Relaxed crystal structures

Hg3GeO2F6 (P-3m1), relaxed in r2SCAN+rVV10:
{"group": "P-3m1", "cell": {"a": 6.804, "c": 4.783}, "sites": [["Hg", "3e", 0.5, 0, 0], ["Ge", "1b", 0, 0, 0.5], ["O", "2d", "1/3", "2/3", 0.1221], ["F", "6i", 0.1261, 0.8739, 0.7139]]}

Cs2GeClF5 (I4mm), relaxed in r2SCAN+rVV10:
{"group": "I4mm", "cell": {"a": 6.743, "c": 8.206}, "sites": [["Cs", "4b", 0, 0.5, 0.24], ["Ge", "2a", 0, 0, -0.0084], ["Cl", "2a", 0, 0, 0.2731], ["F", "2a", 0, 0, 0.7736], ["F", "8c", 0.1898, 0.1898, 0.9931]]}

Cs2GeBrF5 (I4mm), relaxed in r2SCAN+rVV10:
{"group": "I4mm", "cell": {"a": 6.903, "c": 8.007}, "sites": [["Cs", "4b", 0, 0.5, 0.24], ["Ge", "2a", 0, 0, 0.9977], ["Br", "2a", 0, 0, 0.3095], ["F", "2a", 0, 0, 0.7748], ["F", "8c", 0.1854, 0.1854, 1.0002]]}

Cs2GeF6 (P42/mnm), relaxed in r2SCAN+rVV10:
{"group": "P4_2/mnm", "cell": {"a": 8.736, "c": 6.092}, "sites": [["Cs", "4f", 0.3221, 0.3221, 0], ["Ge", "2a", 0, 0, 0], ["F", "4g", 0.1455, 0.8545, 0], ["F", "8j", 0.103, 0.103, 0.2118]]}

Cs2GeXeF6 (I4/mmm), relaxed in r2SCAN+rVV10:
{"group": "I4/mmm", "cell": {"a": 6.498, "c": 10.3}, "sites": [["Cs", "4d", 0, 0.5, 0.25], ["Ge", "2a", 0, 0, 0], ["Xe", "2b", 0, 0, 0.5], ["F", "4e", 0, 0, 0.177], ["F", "8i", 0.2764, 0, 0]]}

Cs2GeRnF6 (I4/mmm), relaxed in r2SCAN+rVV10:
{"group": "I4/mmm", "cell": {"a": 6.536, "c": 10.332}, "sites": [["Cs", "4d", 0, 0.5, 0.25], ["Ge", "2a", 0, 0, 0], ["Rn", "2b", 0, 0, 0.5], ["F", "4e", 0, 0, 0.1763], ["F", "8i", 0.275, 0, 0]]}

Fr2GeRnF6 (I4/mmm), relaxed in r2SCAN+rVV10:
{"group": "I4/mmm", "cell": {"a": 6.597, "c": 10.533}, "sites": [["Fr", "4d", 0, 0.5, 0.25], ["Ge", "2a", 0, 0, 0], ["Rn", "2b", 0, 0, 0.5], ["F", "4e", 0, 0, 0.1732], ["F", "8i", 0.2725, 0, 0]]}

Fr2GeF6 (Fm-3m), relaxed in r2SCAN+rVV10:
{"group": "Fm-3m", "cell": {"a": 9.055}, "sites": [["Fr", "8c", 0.25, 0.25, 0.25], ["Ge", "4a", 0, 0, 0], ["F", "24e", 0.1996, 0, 0]]}

Cs3GeF7 (Pm-3m), relaxed in r2SCAN+rVV10:
{"group": "Pm-3m", "cell": {"a": 6.032}, "sites": [["Cs", "3c", 0, 0.5, 0.5], ["Ge", "1a", 0, 0, 0], ["F", "1b", 0.5, 0.5, 0.5], ["F", "6e", 0.2976, 0, 0]]}
